Relaxed structures: P63mc CdS(0001)A on R-3m Sb2Te3(0001)

4 cells of CdS(0001)A on 4 of Sb2Te3(0001), with [1-210] along [1-210]; the film is strained by +3.2% and +3.2% in the plane and −3.1% along its normal. The learned potential PET-MAD placed the film on the substrate, for up to three pairs of terminations. DFT then relaxed up to 6 Å on each side of the interface, with the rest of the substrate held and the rest of the film rigid, and the same atoms of each slab alone.

The interface (28 Cd, 28 S, 24 Sb and 36 Te atoms), relaxed in r2SCAN+rVV10:
116
Lattice="8.5641 0 0 -4.2821 7.4168 0 0 0 64.8" pbc="T T F"
Te 0.005 0 6.721
Te 4.287 0 6.721
Te -2.136 3.709 6.721
Te 2.146 3.709 6.721
Sb 2.145 1.239 8.412
Sb 6.427 1.239 8.412
Sb 0.004 4.948 8.412
Sb 4.286 4.948 8.412
Te 0.002 2.474 10.384
Te 4.284 2.474 10.384
Te -2.139 6.183 10.384
Te 2.143 6.183 10.384
Sb 0 0 12.351
Sb 4.282 0 12.351
Sb -2.141 3.708 12.351
Sb 2.141 3.708 12.351
Te 2.141 1.236 14.053
Te 6.423 1.236 14.053
Te 0 4.944 14.053
Te 4.282 4.944 14.053
Te 0 2.472 17.081
Te 4.282 2.472 17.081
Te -2.141 6.181 17.081
Te 2.141 6.181 17.081
Sb 0 0 18.782
Sb 4.282 0 18.782
Sb -2.141 3.708 18.782
Sb 2.141 3.708 18.782
Te 2.141 1.236 20.756
Te 6.423 1.236 20.756
Te 0 4.944 20.756
Te 4.282 4.944 20.756
Sb 0 2.472 22.73
Sb 4.282 2.472 22.73
Sb -2.141 6.181 22.73
Sb 2.141 6.181 22.73
Te 0 0 24.431
Te 4.282 0 24.431
Te -2.141 3.708 24.431
Te 2.141 3.708 24.431
Te 2.141 1.236 27.46
Te 6.423 1.236 27.46
Te 0 4.944 27.46
Te 4.282 4.944 27.46
Sb 0 2.472 29.161
Sb 4.282 2.472 29.161
Sb -2.141 6.181 29.161
Sb 2.141 6.181 29.161
Te 4.307 0.011 31.1
Te 6.422 3.679 31.102
Te -4.246 7.393 31.204
Te 2.115 3.72 31.302
Sb 6.478 1.203 32.925
Sb 2.214 1.246 33.122
Sb 4.304 4.879 33.131
Sb -0.023 4.952 33.381
Te 0.002 2.387 34.772
Te 2.199 6.212 34.771
Te 4.218 2.505 34.965
Te -3.004 6.681 35.26
S -0.966 5.473 35.857
Cd 3.096 3.125 37.628
Cd -1.226 3.312 37.614
Cd 0.771 6.772 37.617
Cd -3.525 6.946 38.089
S 7.138 0.79 38.364
S 1.006 4.33 38.448
S 3.015 0.698 38.484
S 5.158 4.41 38.482
Cd 3.045 0.699 41.029
Cd 7.284 0.704 40.953
Cd 0.896 4.391 40.999
Cd 5.169 4.377 41.028
S -1.255 3.161 41.701
S 3.027 3.161 41.701
S -3.396 6.87 41.701
S 0.886 6.87 41.701
Cd -1.256 3.161 44.261
Cd 3.026 3.161 44.261
Cd -3.397 6.869 44.261
Cd 0.885 6.869 44.261
S 3.026 0.689 44.975
S 7.308 0.689 44.975
S 0.885 4.397 44.975
S 5.167 4.397 44.975
Cd 3.027 0.689 47.535
Cd 7.309 0.689 47.535
Cd 0.886 4.398 47.535
Cd 5.168 4.398 47.535
S -1.255 3.161 48.249
S 3.027 3.161 48.249
S -3.396 6.87 48.249
S 0.886 6.87 48.249
Cd -1.256 3.161 50.809
Cd 3.026 3.161 50.809
Cd -3.397 6.869 50.809
Cd 0.885 6.869 50.809
S 3.026 0.689 51.523
S 7.308 0.689 51.523
S 0.885 4.397 51.523
S 5.167 4.397 51.523
Cd 3.035 0.678 54.077
Cd 7.287 0.679 54.077
Cd 0.88 4.412 54.077
Cd 5.16 4.394 54.076
S 0.88 6.868 54.735
S -1.268 3.163 54.788
S 3.026 3.161 54.788
S -3.403 6.86 54.784
Cd -0.826 2.899 57.277
Cd 2.582 2.9 57.277
Cd 0.877 6.862 57.309
Cd -3.402 7.369 57.273
S 3.064 0.655 58.162
S 7.258 0.654 58.157
S 0.878 4.441 58.157

The strained slab of P63mc CdS(0001)A alone (28 Cd and 28 S atoms), relaxed in r2SCAN+rVV10:
56
Lattice="8.5641 0 0 -4.2821 7.4168 0 0 0 35.84" pbc="T T F"
S -1.262 5.623 6.85
Cd -1.261 3.444 8.288
Cd -3.149 6.714 8.287
Cd 0.626 6.712 8.288
S 7.307 0.676 8.795
S 3.023 0.721 9.346
Cd 3.02 3.152 9.28
S 5.127 4.365 9.347
S 0.915 4.367 9.35
Cd 7.307 0.674 11.413
Cd 3.023 0.634 11.864
Cd 0.846 4.404 11.868
Cd 5.199 4.404 11.865
S -1.261 3.148 12.489
S 3.021 3.148 12.489
S -3.402 6.856 12.489
S 0.88 6.856 12.489
Cd -1.263 3.148 15.049
Cd 3.02 3.148 15.049
Cd -3.403 6.856 15.049
Cd 0.879 6.856 15.049
S 3.02 0.675 15.763
S 7.302 0.675 15.763
S 0.879 4.384 15.763
S 5.161 4.384 15.763
Cd 3.021 0.676 18.323
Cd 7.303 0.676 18.323
Cd 0.88 4.385 18.323
Cd 5.162 4.385 18.323
S -1.261 3.148 19.037
S 3.021 3.148 19.037
S -3.402 6.856 19.037
S 0.88 6.856 19.037
Cd -1.263 3.148 21.597
Cd 3.02 3.148 21.597
Cd -3.403 6.856 21.597
Cd 0.879 6.856 21.597
S 3.02 0.675 22.311
S 7.302 0.675 22.311
S 0.879 4.384 22.311
S 5.161 4.384 22.311
Cd 3.029 0.665 24.864
Cd 7.281 0.666 24.865
Cd 0.874 4.399 24.865
Cd 5.154 4.381 24.864
S 0.874 6.855 25.523
S -1.274 3.15 25.576
S 3.02 3.148 25.576
S -3.409 6.847 25.572
Cd -0.832 2.886 28.065
Cd 2.576 2.887 28.065
Cd 0.871 6.849 28.097
Cd -3.409 7.356 28.061
S 3.058 0.642 28.95
S 7.252 0.641 28.945
S 0.872 4.428 28.944
